Relaxed structures from a DFT study of these cases:
- tetrakis(dimethylamido)hafnium adsorbed on a full inhibitor layer of 1,2,4-triazole (bound by triazole → C2H3N3*; 2.7 per nm²) on bare W(110)
- the reaction Hf(NMe2)4 → C8H23HfN4* + H* (by C-H scission; Hf(NMe2)4 = tetrakis(dimethylamido)hafnium) at a full inhibitor layer of 1,2,4-triazole (bound by triazole → C2H3N3*; 2.7 per nm²) on bare W(110)
- tetrakis(dimethylamido)hafnium adsorbed on a full inhibitor layer of 1,2,4-triazole (bound by triazole → C2H3N3*; 2.7 per nm²), less one molecule per cell, on bare W(110)
- the reaction Hf(NMe2)4 → C8H23HfN4* + H* (by C-H scission; Hf(NMe2)4 = tetrakis(dimethylamido)hafnium) at a full inhibitor layer of 1,2,4-triazole (bound by triazole → C2H3N3*; 2.7 per nm²), less one molecule per cell, on bare W(110)

They can include metastable forms and reference structures, such as a clean host or a free molecule. Learned potentials proposed many of the starting structures, and made any amorphous part.

A slab (C16H36HfN16W84), relaxed in r2SCAN+rVV10 with the first 42 atoms held:
153
Lattice="12.9382 0 0 -5.9863 11.47 0 0 0 27.5" pbc="T T F"
W 3.862 0.273 6
W 11.586 0.819 6
W 6.373 1.365 6
W 1.159 1.912 6
W 8.883 2.458 6
W 3.669 3.004 6
W -1.545 3.55 6
W 6.179 4.096 6
W 0.965 4.643 6
W 8.69 5.189 6
W 3.476 5.735 6
W -1.738 6.281 6
W 5.986 6.827 6
W 0.772 7.374 6
W 8.497 7.92 6
W 3.283 8.466 6
W -1.931 9.012 6
W 5.793 9.558 6
W 0.579 10.104 6
W -4.635 10.651 6
W 3.09 11.197 6
W 0 0 8.235
W 7.724 0.546 8.235
W 2.51 1.092 8.235
W 10.235 1.639 8.235
W 5.021 2.185 8.235
W -0.193 2.731 8.235
W 7.531 3.277 8.235
W 2.317 3.823 8.235
W 10.042 4.37 8.235
W 4.828 4.916 8.235
W -0.386 5.462 8.235
W 7.338 6.008 8.235
W 2.124 6.554 8.235
W -3.09 7.101 8.235
W 4.635 7.647 8.235
W -0.579 8.193 8.235
W 7.145 8.739 8.235
W 1.931 9.285 8.235
W -3.283 9.832 8.235
W 4.441 10.378 8.235
W -0.772 10.924 8.235
W 11.573 0.822 10.443
W 3.649 3.012 10.444
W 3.472 5.73 10.425
W 3.096 11.192 10.437
W 3.843 0.278 10.501
W 6.368 1.377 10.501
W 1.156 1.89 10.471
W 8.883 2.469 10.464
W -1.538 3.557 10.481
W 6.17 4.086 10.504
W 0.98 4.63 10.45
W 8.694 5.21 10.494
W -1.74 6.272 10.489
W 6.004 6.817 10.467
W 0.766 7.378 10.477
W 8.516 7.937 10.497
W 3.284 8.462 10.476
W -1.932 8.996 10.468
W 5.79 9.56 10.462
W 0.555 10.117 10.467
W -4.642 10.625 10.496
W 7.74 0.558 12.616
W 10.186 1.567 12.612
W -0.223 2.72 12.642
W 2.26 3.775 12.642
W 4.822 4.905 12.635
W 4.631 7.637 12.636
W 2.462 1.116 12.686
W 4.911 2.177 12.724
W 7.569 3.277 12.722
W -0.348 5.452 12.65
W 7.35 6.052 12.657
W 2.123 6.46 12.658
W -0.461 8.156 12.687
W 2.016 9.326 12.655
W -3.152 9.841 12.75
W 4.431 10.434 12.677
W -0.737 10.889 12.682
W 6.953 11.436 12.663
W 9.995 4.344 12.752
W -2.997 7.092 12.815
W 7.061 8.638 12.757
N 10.985 2.916 13.953
N 6.45 4.748 13.955
N 1.155 8.005 13.972
N -4.255 11.113 13.964
N 6.45 0.152 14.334
N 6.331 2.524 14.344
N 3.401 9.668 14.339
N -2.605 5.633 14.397
N -3.28 8.498 14.413
C 5.654 3.761 14.533
C 5.68 1.304 14.645
C -1.198 5.407 14.745
C 1.938 7.145 14.746
C 8.304 8.204 14.721
C 4.026 8.42 14.675
N 7.349 9.199 14.741
C -5.35 10.606 14.664
H 2.347 4.118 14.82
N 3.29 7.276 14.894
H 3.119 10.257 15.12
H 0.672 11.009 15.115
C -1.418 3.102 15.186
H 9.732 5.589 15.225
H -2.649 8.542 15.209
H -0.788 6.287 15.281
H 4.9 8.492 15.323
H 1.473 6.389 15.386
H 8.112 7.361 15.386
H 1.133 2.971 15.492
H 5.115 3.934 15.468
H -5.703 11.165 15.532
H 5.083 1.287 15.555
N -1.044 4.269 15.623
H 11.643 2.235 15.836
C 1.944 3.625 15.803
H 2.796 3.002 16.121
H -0.353 8.069 16.204
H 3.377 5.677 16.706
N 1.554 4.584 16.756
H 8.732 4.472 16.866
H 0.973 8.782 17.123
C -0.013 8.294 17.22
H 8.949 6.897 17.308
C 2.718 5.157 17.418
H 10.002 3.391 17.469
Hf -0.402 5.16 17.563
H -0.701 9.047 17.643
C 9.496 4.341 17.658
N -2.501 5.435 17.724
H 3.314 4.379 17.921
C -3.196 6.659 18.043
N 0.049 7.11 18.039
H -2.504 7.501 18.081
H 2.413 5.885 18.172
H 1.483 2.899 18.638
H 8.939 4.23 18.604
H 9.23 6.6 19.019
N -0.229 3.97 19.214
C 0.429 7.455 19.396
H 1.42 7.936 19.43
C 0.818 3.006 19.494
H 0.394 2.018 19.728
H -0.286 8.158 19.851
H 0.471 6.565 20.028
H -1.926 4.786 20.148
C -1.132 4.065 20.347
H 1.424 3.305 20.365
H -1.598 3.093 20.572
H -0.6 4.381 21.258

A slab (C16H36HfN16W84), relaxed in r2SCAN+rVV10 with the first 42 atoms held:
153
Lattice="12.9382 0 0 -5.9863 11.47 0 0 0 27.5" pbc="T T F"
W 3.862 0.273 6
W 11.586 0.819 6
W 6.373 1.365 6
W 1.159 1.912 6
W 8.883 2.458 6
W 3.669 3.004 6
W -1.545 3.55 6
W 6.179 4.096 6
W 0.965 4.643 6
W 8.69 5.189 6
W 3.476 5.735 6
W -1.738 6.281 6
W 5.986 6.827 6
W 0.772 7.374 6
W 8.497 7.92 6
W 3.283 8.466 6
W -1.931 9.012 6
W 5.793 9.558 6
W 0.579 10.104 6
W -4.635 10.651 6
W 3.09 11.197 6
W 0 0 8.235
W 7.724 0.546 8.235
W 2.51 1.092 8.235
W 10.235 1.639 8.235
W 5.021 2.185 8.235
W -0.193 2.731 8.235
W 7.531 3.277 8.235
W 2.317 3.823 8.235
W 10.042 4.37 8.235
W 4.828 4.916 8.235
W -0.386 5.462 8.235
W 7.338 6.008 8.235
W 2.124 6.554 8.235
W -3.09 7.101 8.235
W 4.635 7.647 8.235
W -0.579 8.193 8.235
W 7.145 8.739 8.235
W 1.931 9.285 8.235
W -3.283 9.832 8.235
W 4.441 10.378 8.235
W -0.772 10.924 8.235
W 11.574 0.822 10.444
W 3.649 3.012 10.443
W 0.979 4.63 10.449
W 3.471 5.73 10.425
W 3.095 11.192 10.437
W 3.843 0.278 10.5
W 6.368 1.377 10.501
W 1.156 1.889 10.471
W 8.883 2.469 10.464
W -1.538 3.557 10.48
W 6.169 4.086 10.503
W 8.693 5.21 10.494
W -1.74 6.272 10.489
W 6.003 6.817 10.467
W 0.766 7.378 10.478
W 8.516 7.938 10.497
W 3.283 8.462 10.475
W -1.932 8.996 10.469
W 5.79 9.561 10.463
W 0.555 10.117 10.468
W -4.642 10.625 10.496
W 7.74 0.558 12.616
W 10.186 1.565 12.61
W -0.223 2.72 12.641
W 2.259 3.774 12.64
W 4.823 4.908 12.635
W 4.631 7.637 12.636
W 2.464 1.116 12.684
W 4.912 2.177 12.722
W 7.569 3.276 12.721
W -0.35 5.453 12.651
W 7.35 6.053 12.657
W 2.123 6.46 12.659
W -0.462 8.155 12.687
W 2.014 9.325 12.656
W 4.432 10.434 12.677
W -0.738 10.889 12.682
W 6.954 11.436 12.67
W 9.996 4.344 12.751
W -2.999 7.091 12.818
W 7.061 8.638 12.757
W -3.153 9.842 12.75
N 10.978 2.914 13.95
N 6.451 4.748 13.955
N 1.153 8.005 13.975
N -4.249 11.118 13.965
N 6.45 0.151 14.333
N 6.331 2.524 14.343
N 3.402 9.666 14.337
N -2.605 5.629 14.4
N -3.284 8.499 14.414
C 5.654 3.76 14.532
C 5.681 1.304 14.645
C -1.197 5.406 14.749
C 1.937 7.145 14.749
C 8.299 8.212 14.724
C 4.025 8.416 14.675
N 7.348 9.212 14.737
C -5.344 10.621 14.672
H 2.373 4.118 14.799
N 3.286 7.275 14.9
H 3.121 10.255 15.119
H 0.672 11.008 15.115
C -1.407 3.093 15.174
H 9.725 5.577 15.221
H -2.651 8.545 15.208
H -0.791 6.282 15.293
H 4.901 8.488 15.32
H 1.149 2.966 15.449
H 1.472 6.384 15.381
H 8.104 7.372 15.391
H 5.116 3.933 15.468
H 5.083 1.288 15.554
N -1.034 4.26 15.615
H -5.673 11.175 15.555
H 11.667 2.221 15.815
C 1.964 3.609 15.774
H 2.813 2.976 16.079
H -0.255 8.012 16.326
N 1.58 4.554 16.741
H 3.416 5.621 16.703
H 8.816 4.349 16.851
H 8.991 6.808 17.259
H 1.072 8.659 17.295
C 2.747 5.109 17.411
C 0.07 8.199 17.355
H 10.053 3.305 17.577
Hf -0.384 5.069 17.579
C 9.531 4.259 17.694
N -2.476 5.359 17.771
H -0.605 8.96 17.784
H 3.329 4.321 17.915
C -3.182 6.59 18.028
N 0.075 6.991 18.14
H -2.489 7.432 18.067
H 2.447 5.841 18.163
H 1.37 2.613 18.378
H 8.92 4.184 18.609
H 9.21 6.559 18.986
N -0.236 3.742 19.125
C 0.7 2.641 19.237
H 0.173 1.675 19.294
C 0.426 7.276 19.518
H 1.428 7.727 19.599
H -0.284 7.98 19.98
H 1.313 2.722 20.148
H 0.427 6.362 20.117
H -1.83 4.596 20.193
C -1.114 3.778 20.28
H 11.258 2.84 20.389
H -0.544 3.914 21.213

A slab (C16H36HfN16W84), relaxed in r2SCAN+rVV10 with the first 42 atoms held:
153
Lattice="12.9382 0 0 -5.9863 11.47 0 0 0 27.5" pbc="T T F"
W 3.862 0.273 6
W 11.586 0.819 6
W 6.373 1.365 6
W 1.159 1.912 6
W 8.883 2.458 6
W 3.669 3.004 6
W -1.545 3.55 6
W 6.179 4.096 6
W 0.965 4.643 6
W 8.69 5.189 6
W 3.476 5.735 6
W -1.738 6.281 6
W 5.986 6.827 6
W 0.772 7.374 6
W 8.497 7.92 6
W 3.283 8.466 6
W -1.931 9.012 6
W 5.793 9.558 6
W 0.579 10.104 6
W -4.635 10.651 6
W 3.09 11.197 6
W 0 0 8.235
W 7.724 0.546 8.235
W 2.51 1.092 8.235
W 10.235 1.639 8.235
W 5.021 2.185 8.235
W -0.193 2.731 8.235
W 7.531 3.277 8.235
W 2.317 3.823 8.235
W 10.042 4.37 8.235
W 4.828 4.916 8.235
W -0.386 5.462 8.235
W 7.338 6.008 8.235
W 2.124 6.554 8.235
W -3.09 7.101 8.235
W 4.635 7.647 8.235
W -0.579 8.193 8.235
W 7.145 8.739 8.235
W 1.931 9.285 8.235
W -3.283 9.832 8.235
W 4.441 10.378 8.235
W -0.772 10.924 8.235
W 11.575 0.823 10.445
W 3.653 3.017 10.439
W 3.467 5.738 10.438
W 3.093 11.191 10.435
W 3.845 0.277 10.495
W 6.365 1.376 10.5
W 1.151 1.883 10.475
W 8.885 2.466 10.461
W -1.537 3.556 10.48
W 6.169 4.086 10.5
W 0.98 4.633 10.46
W 8.697 5.209 10.483
W -1.739 6.271 10.489
W 6.004 6.815 10.467
W 0.77 7.374 10.489
W 8.513 7.935 10.494
W 3.282 8.461 10.479
W -1.935 8.997 10.463
W 5.79 9.561 10.464
W 0.552 10.117 10.462
W -4.642 10.623 10.494
W 7.735 0.549 12.617
W 10.186 1.552 12.609
W 2.274 3.788 12.61
W 7.354 6.044 12.64
W 4.639 7.629 12.637
W 2.011 9.326 12.65
W 2.464 1.101 12.704
W 4.925 2.189 12.729
W -0.235 2.716 12.668
W 7.576 3.275 12.71
W 10.004 4.334 12.735
W 4.817 4.905 12.654
W -0.348 5.456 12.675
W 2.128 6.445 12.71
W -0.491 8.166 12.676
W -3.165 9.843 12.744
W 4.435 10.422 12.677
W -0.749 10.888 12.669
W 6.944 11.412 12.658
W -2.999 7.085 12.808
W 7.064 8.629 12.77
H 1.461 2.51 13.76
N 10.909 2.905 13.977
N 6.481 4.756 13.955
N 1.101 8.056 13.968
N -4.27 11.108 13.983
N 6.434 0.15 14.327
N 6.36 2.528 14.346
N 3.415 9.597 14.324
N -2.631 5.626 14.388
N -3.271 8.494 14.404
C 5.692 3.771 14.539
C 5.683 1.316 14.637
C 8.318 8.186 14.723
C 3.975 8.311 14.673
C -5.365 10.58 14.665
C -1.232 5.412 14.777
C 1.802 7.211 14.815
N 7.352 9.173 14.762
N 3.129 7.254 15.023
H 3.12 10.179 15.108
H 0.664 11.012 15.111
C -1.423 3.069 15.159
H 9.659 5.568 15.174
H -2.629 8.557 15.189
H -0.849 6.282 15.336
H 4.831 8.37 15.35
H 1.239 6.515 15.432
H 8.142 7.345 15.395
H 3.207 3.471 15.55
H 5.208 3.949 15.505
H -5.76 11.138 15.516
H 5.094 1.307 15.554
N -1.068 4.25 15.638
H 0.872 1.857 15.745
H 11.66 2.191 15.789
H 2.651 5.183 16.036
C 2.486 4.111 16.061
H 2.391 1.672 16.615
C 1.405 2.142 16.658
N 1.506 3.598 16.71
H 9.466 4.075 16.748
H 0.587 8.404 16.85
H -1.005 7.707 17.211
H 8.676 5.566 17.312
H 0.853 1.779 17.524
Hf -0.347 4.75 17.645
C 9.353 4.745 17.603
C 0.012 7.827 17.593
H 2.624 7.193 17.708
N 0.618 6.537 17.851
N -2.306 5.234 18.058
H 8.828 4.185 18.395
C 1.947 6.686 18.412
H -0.043 8.435 18.509
H 2.385 5.713 18.644
H -3.088 6.969 18.997
N -0.08 3.491 19.248
H 2.029 3.521 19.213
C -2.48 6.08 19.227
H 1.928 7.273 19.342
H 10.817 3.186 19.643
H -1.515 6.428 19.609
C 1.205 3.138 19.817
H 1.332 2.045 19.891
H 9.954 5.544 20.046
H 11.863 1.826 20.093
C -1.146 2.924 20.054
H 1.322 3.54 20.834
H -1.103 3.283 21.094

A slab (C16H36HfN16W84), relaxed in r2SCAN+rVV10 with the first 42 atoms held:
153
Lattice="12.9382 0 0 -5.9863 11.47 0 0 0 27.5" pbc="T T F"
W 3.862 0.273 6
W 11.586 0.819 6
W 6.373 1.365 6
W 1.159 1.912 6
W 8.883 2.458 6
W 3.669 3.004 6
W -1.545 3.55 6
W 6.179 4.096 6
W 0.965 4.643 6
W 8.69 5.189 6
W 3.476 5.735 6
W -1.738 6.281 6
W 5.986 6.827 6
W 0.772 7.374 6
W 8.497 7.92 6
W 3.283 8.466 6
W -1.931 9.012 6
W 5.793 9.558 6
W 0.579 10.104 6
W -4.635 10.651 6
W 3.09 11.197 6
W 0 0 8.235
W 7.724 0.546 8.235
W 2.51 1.092 8.235
W 10.235 1.639 8.235
W 5.021 2.185 8.235
W -0.193 2.731 8.235
W 7.531 3.277 8.235
W 2.317 3.823 8.235
W 10.042 4.37 8.235
W 4.828 4.916 8.235
W -0.386 5.462 8.235
W 7.338 6.008 8.235
W 2.124 6.554 8.235
W -3.09 7.101 8.235
W 4.635 7.647 8.235
W -0.579 8.193 8.235
W 7.145 8.739 8.235
W 1.931 9.285 8.235
W -3.283 9.832 8.235
W 4.441 10.378 8.235
W -0.772 10.924 8.235
W 11.572 0.821 10.443
W 3.652 3.017 10.437
W 3.468 5.74 10.435
W 3.095 11.193 10.436
W 3.846 0.282 10.498
W 6.369 1.378 10.501
W 1.151 1.88 10.47
W 8.884 2.468 10.462
W -1.538 3.553 10.479
W 6.167 4.087 10.503
W 0.977 4.632 10.466
W 8.696 5.209 10.483
W -1.735 6.27 10.494
W 6.004 6.816 10.466
W 0.77 7.374 10.491
W 8.518 7.936 10.493
W 3.282 8.462 10.479
W -1.931 8.997 10.461
W 5.792 9.562 10.464
W 0.556 10.119 10.463
W -4.642 10.623 10.495
W 7.734 0.555 12.621
W 10.193 1.561 12.613
W 2.289 3.78 12.614
W 7.355 6.053 12.638
W 4.642 7.638 12.637
W 2.463 1.109 12.685
W 4.898 2.201 12.741
W -0.223 2.689 12.652
W 7.57 3.278 12.709
W 9.997 4.338 12.735
W 4.812 4.92 12.653
W -0.364 5.462 12.702
W 2.144 6.469 12.704
W -0.475 8.166 12.68
W 2.016 9.335 12.655
W -3.149 9.839 12.742
W 4.438 10.43 12.678
W -0.743 10.892 12.666
W 6.953 11.44 12.673
W -2.993 7.083 12.805
W 7.068 8.633 12.763
H 0.637 4.044 13.664
N 10.911 2.912 13.979
N 6.473 4.765 13.952
N 1.113 8.063 13.973
N -4.252 11.109 13.965
N 6.431 0.161 14.327
N 6.352 2.537 14.343
N 3.425 9.609 14.326
N -2.668 5.631 14.394
N -3.268 8.496 14.401
C 5.683 3.779 14.534
C 5.677 1.325 14.638
C 8.319 8.195 14.715
C 3.992 8.326 14.676
N 7.356 9.188 14.741
C -5.348 10.596 14.664
C -1.276 5.427 14.804
C 1.823 7.213 14.811
N 3.151 7.264 15.018
H 3.13 10.192 15.109
H 0.66 11.022 15.109
C -1.479 3.086 15.188
H 9.609 5.577 15.17
H -2.627 8.554 15.187
H -0.904 6.297 15.373
H 1.267 6.511 15.428
H 8.137 7.358 15.392
H 4.848 8.388 15.351
H 0.895 1.885 15.527
H 3.188 3.414 15.461
H 5.191 3.956 15.495
H -5.696 11.145 15.541
H 5.095 1.315 15.561
N -1.13 4.264 15.669
H 11.594 2.209 15.824
C 2.489 4.065 15.99
H 2.688 5.132 15.998
H 2.307 1.611 16.545
C 1.339 2.117 16.505
N 1.486 3.565 16.618
H 9.456 4.202 16.849
H 0.755 8.371 16.935
H 0.695 1.746 17.302
H -0.86 7.713 17.267
H 8.758 5.725 17.45
Hf -0.307 4.724 17.65
C 9.398 4.865 17.714
H 2.749 7.067 17.719
C 0.159 7.788 17.655
N 0.725 6.472 17.87
N -2.227 5.283 18.141
C 2.065 6.563 18.418
H 8.867 4.321 18.512
H 2.474 5.57 18.62
H 0.12 8.366 18.591
H 2.07 3.363 19.101
H -2.907 7.027 19.141
N -0.037 3.401 19.196
C -2.328 6.11 19.333
H 2.076 7.126 19.363
H 10.862 3.16 19.643
H 1.34 1.868 19.698
C 1.25 2.966 19.702
H -1.339 6.411 19.689
H 11.861 1.737 19.989
C -1.101 2.837 20.007
H -2.828 5.576 20.157
H 1.407 3.294 20.741
H -1.011 3.14 21.061

A slab (C8H12N12W84), relaxed in r2SCAN+rVV10 with the first 42 atoms held:
116
Lattice="12.9382 0 0 -5.9863 11.47 0 0 0 22.5" pbc="T T F"
W 3.862 0.273 6
W 11.586 0.819 6
W 6.373 1.365 6
W 1.159 1.912 6
W 8.883 2.458 6
W 3.669 3.004 6
W -1.545 3.55 6
W 6.179 4.096 6
W 0.965 4.643 6
W 8.69 5.189 6
W 3.476 5.735 6
W -1.738 6.281 6
W 5.986 6.827 6
W 0.772 7.374 6
W 8.497 7.92 6
W 3.283 8.466 6
W -1.931 9.012 6
W 5.793 9.558 6
W 0.579 10.104 6
W -4.635 10.651 6
W 3.09 11.197 6
W 0 0 8.235
W 7.724 0.546 8.235
W 2.51 1.092 8.235
W 10.235 1.639 8.235
W 5.021 2.185 8.235
W -0.193 2.731 8.235
W 7.531 3.277 8.235
W 2.317 3.823 8.235
W 10.042 4.37 8.235
W 4.828 4.916 8.235
W -0.386 5.462 8.235
W 7.338 6.008 8.235
W 2.124 6.554 8.235
W -3.09 7.101 8.235
W 4.635 7.647 8.235
W -0.579 8.193 8.235
W 7.145 8.739 8.235
W 1.931 9.285 8.235
W -3.283 9.832 8.235
W 4.441 10.378 8.235
W -0.772 10.924 8.235
W 1.163 1.867 10.446
W 3.649 3.013 10.436
W 3.47 5.738 10.419
W 3.097 11.199 10.449
W 3.854 0.273 10.499
W 11.572 0.839 10.453
W 6.369 1.373 10.504
W 8.885 2.465 10.47
W -1.542 3.568 10.475
W 6.164 4.083 10.5
W 0.973 4.623 10.455
W 8.682 5.206 10.47
W -1.742 6.269 10.514
W 5.999 6.824 10.464
W 0.762 7.371 10.498
W 8.518 7.935 10.494
W 3.281 8.466 10.481
W -1.926 8.99 10.468
W 5.79 9.571 10.463
W 0.556 10.107 10.472
W -4.64 10.621 10.49
W 7.736 0.553 12.623
W 2.305 3.767 12.571
W 4.807 4.912 12.64
W 7.324 6.053 12.633
W 4.641 7.643 12.632
W 2.473 1.118 12.669
W 10.194 1.583 12.662
W 4.897 2.186 12.742
W -0.234 2.693 12.671
W 7.557 3.278 12.718
W 9.964 4.32 12.721
W 2.158 6.44 12.674
W -0.462 8.129 12.717
W 2.005 9.313 12.668
W -3.159 9.841 12.739
W 4.434 10.445 12.677
W -0.736 10.871 12.677
W -5.979 11.455 12.669
W -0.295 5.423 12.757
W -3.072 7.086 12.784
W 7.061 8.649 12.763
N 10.983 3.021 13.962
N 6.444 4.757 13.951
N 1.156 8.009 13.987
N -4.241 11.122 13.954
N 6.432 0.154 14.33
N 6.329 2.531 14.348
N 3.414 9.621 14.323
N -2.852 5.663 14.379
N -3.309 8.499 14.392
C 5.648 3.766 14.53
C 5.668 1.311 14.64
C -0.854 3.477 14.682
N -0.569 4.879 14.742
C -1.494 5.907 14.715
C 8.27 8.248 14.727
C 4.012 8.357 14.679
C -5.346 10.654 14.666
C 1.901 7.146 14.794
N 7.33 9.251 14.756
N 3.235 7.25 14.98
H 3.123 10.21 15.102
H 0.668 11.022 15.116
H 9.438 5.576 15.159
H -2.664 8.571 15.176
H 4.881 8.437 15.332
H 1.383 6.384 15.371
H -1.292 6.733 15.401
H 8.067 7.404 15.388
H 5.07 1.296 15.55
H 5.117 3.943 15.468
H -5.675 11.228 15.533
H -0.54 2.91 15.558

A slab (C14H33HfN13W84), relaxed in r2SCAN+rVV10 with the first 42 atoms held:
145
Lattice="12.9382 0 0 -5.9863 11.47 0 0 0 27.5" pbc="T T F"
W 3.862 0.273 6
W 11.586 0.819 6
W 6.373 1.365 6
W 1.159 1.912 6
W 8.883 2.458 6
W 3.669 3.004 6
W -1.545 3.55 6
W 6.179 4.096 6
W 0.965 4.643 6
W 8.69 5.189 6
W 3.476 5.735 6
W -1.738 6.281 6
W 5.986 6.827 6
W 0.772 7.374 6
W 8.497 7.92 6
W 3.283 8.466 6
W -1.931 9.012 6
W 5.793 9.558 6
W 0.579 10.104 6
W -4.635 10.651 6
W 3.09 11.197 6
W 0 0 8.235
W 7.724 0.546 8.235
W 2.51 1.092 8.235
W 10.235 1.639 8.235
W 5.021 2.185 8.235
W -0.193 2.731 8.235
W 7.531 3.277 8.235
W 2.317 3.823 8.235
W 10.042 4.37 8.235
W 4.828 4.916 8.235
W -0.386 5.462 8.235
W 7.338 6.008 8.235
W 2.124 6.554 8.235
W -3.09 7.101 8.235
W 4.635 7.647 8.235
W -0.579 8.193 8.235
W 7.145 8.739 8.235
W 1.931 9.285 8.235
W -3.283 9.832 8.235
W 4.441 10.378 8.235
W -0.772 10.924 8.235
W 1.167 1.878 10.447
W 3.649 3.021 10.441
W 3.457 5.741 10.443
W 3.109 11.199 10.449
W 3.867 0.275 10.503
W 11.576 0.848 10.457
W 6.376 1.371 10.514
W 8.892 2.456 10.482
W -1.539 3.568 10.477
W 6.166 4.083 10.488
W 0.974 4.633 10.475
W 8.675 5.206 10.471
W -1.75 6.254 10.506
W 5.99 6.833 10.475
W 0.761 7.352 10.477
W 8.515 7.94 10.497
W 3.276 8.448 10.461
W -1.921 8.995 10.471
W 5.793 9.581 10.455
W 0.583 10.11 10.475
W -4.636 10.631 10.49
W 2.325 3.817 12.588
W 4.828 4.896 12.645
W 7.324 6.066 12.628
W 4.647 7.686 12.584
W -0.532 8.184 12.586
W 1.963 9.254 12.57
W 4.447 10.404 12.595
W 0.013 0.003 12.67
W 7.786 0.517 12.667
W 2.476 1.13 12.658
W 10.229 1.59 12.681
W 4.925 2.177 12.718
W -0.221 2.723 12.659
W 7.566 3.257 12.715
W 9.976 4.315 12.714
W -3.17 9.858 12.734
W -0.702 10.859 12.721
W -0.255 5.533 12.797
W 2.143 6.507 12.783
W -3.089 7.087 12.779
W 7.05 8.677 12.792
N 11.026 3.073 13.969
N 6.478 4.764 13.958
N -4.222 11.143 13.964
N 6.337 2.537 14.342
N 6.449 0.167 14.354
N -2.898 5.652 14.36
N -3.308 8.501 14.382
C 5.673 3.78 14.533
C 5.675 1.321 14.639
C -0.828 3.55 14.684
C -1.556 5.968 14.664
H 4.517 7.83 14.682
C 8.274 8.263 14.735
C -5.328 10.677 14.673
H 2.436 9.18 14.765
N 7.345 9.279 14.776
N -0.586 4.968 14.861
N 2.516 7.043 14.944
H 2.735 3.312 15.044
H 9.409 5.556 15.152
H 4.389 6.084 15.194
H 0.883 8.374 15.217
H -2.653 8.584 15.159
H 0.724 11.073 15.154
H -1.399 6.807 15.339
C 3.935 7.067 15.29
H 8.074 7.428 15.409
C 1.967 8.339 15.354
H 5.07 1.313 15.544
H -0.447 2.964 15.52
H 5.173 3.945 15.493
H -5.674 11.261 15.528
H 1.761 1.952 15.611
C 2.329 2.834 15.95
Hf 1.263 5.736 16.28
H 4.089 7.432 16.312
H 2.234 8.572 16.397
H 3.198 2.463 16.525
N 1.547 3.762 16.712
H -1.631 8.288 17.169
N -0.299 6.651 17.263
H 0.084 8.723 17.264
H 3.854 4.589 17.374
H -2.305 5.981 17.383
H -1.092 4.702 17.467
C -0.656 8.002 17.61
C -1.3 5.732 17.769
N 2.578 6.2 17.838
H 0.465 2.39 17.917
C 1.185 3.219 18.003
H 4.689 6.01 18.022
C 3.766 5.41 18.089
H 2.069 2.827 18.528
H 0.742 3.986 18.643
H 1.579 7.826 18.719
H -0.766 8.135 18.698
C 2.493 7.247 18.831
H 3.346 7.946 18.773
H -1.363 5.756 18.867
H 3.752 4.972 19.1
H 2.504 6.834 19.853
